Relaxed point defects in Ti2GeSi3 (Pmmn)

Each is one defect in a periodic cell, named by the atoms that it adds and removes. Nearby atoms may have rearranged, and its site needn't be the most stable one. Unless it was free, the lattice is the bulk crystal's, which may come from another functional.

One interstitial Ne atom (Ge16NeSi48Ti32), relaxed in r2SCAN with the lattice free:
97
Lattice="-7.1237 -0.0085 14.0292 -14.2474 -7.1745 14.0336 28.4947 0.017 -28.0583" pbc="T T T"
Ti 20.469 -2.655 -19.001
Si 22.261 -0.87 -18.436
Ge 18.699 -2.663 -16.742
Ti 16.934 -4.438 -16.115
Ti 16.916 -0.872 -16.065
Ti 20.466 -0.887 -16.121
Si 15.138 -4.435 -14.172
Si 16.927 -2.666 -14.065
Si 15.138 -0.881 -14.055
Si 18.703 -0.872 -14.069
Ti 15.138 -2.707 -12.062
Ge 13.255 -4.443 -11.464
Ge 13.368 -0.885 -11.322
Ge 16.908 -0.885 -11.322
Si 13.391 -2.725 -9.697
Ti 11.563 -4.453 -8.998
Ti 11.645 -0.942 -8.992
Ti 15.138 -0.902 -9.004
Si 8.014 -6.256 -7.004
Si 9.791 -4.465 -7.007
Si 8.014 -2.682 -6.991
Si 11.583 -2.683 -6.993
Si 9.806 -0.897 -6.966
Si 13.367 -0.889 -6.992
Ti 6.239 -6.255 -5
Ti 9.79 -6.255 -5
Ti 6.227 -2.68 -4.998
Ti 9.801 -2.68 -4.998
Si 8.014 -4.464 -4.414
Si 11.571 -4.465 -4.398
Si 8.014 -0.883 -4.404
Si 11.577 -0.883 -4.401
Ge 4.441 -6.255 -2.715
Ge 8.014 -6.252 -2.723
Ge 4.452 -2.671 -2.713
Ge 8.014 -2.667 -2.73
Ti 6.218 -4.446 -2.086
Ti 2.686 -0.895 -2.092
Ti 2.667 -4.462 -2.031
Ti 6.236 -0.88 -2.036
Si 6.202 -6.259 -0.136
Si 0.89 -0.903 -0.126
Si 2.668 -6.256 -0.021
Si 0.89 -4.456 -0.018
Si 4.442 -4.455 -0.043
Si 2.665 -2.657 -0.028
Si 6.225 -2.674 -0.036
Si 4.449 -0.88 -0.04
Ti 0.89 -6.262 1.986
Ti 4.438 -6.263 1.962
Ti 0.89 -2.622 1.997
Ti 4.415 -2.634 1.986
Ge -0.876 -4.465 2.689
Ge 2.657 -4.465 2.689
Ge -0.88 -0.79 2.793
Ge 2.661 -0.79 2.793
Si -0.891 -2.678 4.349
Si 2.672 -2.678 4.349
Si -0.872 -6.264 4.379
Si 2.653 -6.264 4.379
Si -4.277 -6.337 4.88
Ti -2.658 -4.461 5.031
Ti 0.89 -4.469 5.019
Ti -2.74 -0.951 5.038
Ti 0.89 -0.947 5.133
Si -0.887 -4.473 7.022
Si -2.678 -2.691 7.036
Si -4.462 -0.898 7.037
Si -6.233 -6.267 7.107
Si -2.654 -6.269 7.066
Si -4.449 -4.456 7.096
Si -6.233 -2.664 7.085
Si -0.901 -0.905 7.063
Ti -8.023 -6.272 9.051
Ti -4.444 -6.272 9.051
Ti -4.441 -2.672 9.057
Si -6.233 -4.475 9.623
Si -2.667 -4.473 9.631
Si -2.672 -0.891 9.628
Ge -9.784 -6.263 11.314
Ge -6.233 -6.263 11.32
Ge -6.233 -2.688 11.302
Ti -8.009 -4.47 11.998
Si -11.545 -6.267 13.893
Si -8.011 -6.265 14.008
Si -9.785 -4.463 13.986
Si -8.007 -2.666 14.001
Ti -13.357 -6.26 15.636
Ti -9.781 -6.272 15.991
Ti -9.757 -2.643 16.015
Ge -11.474 -4.46 16.595
Ne -13.357 -5.887 17.599
Si -11.61 -2.742 18.361
Si -15.314 -6.345 18.909
Ti -13.357 -4.416 19.28
Si -16.936 -6.277 21.095
Si -15.141 -4.464 21.125
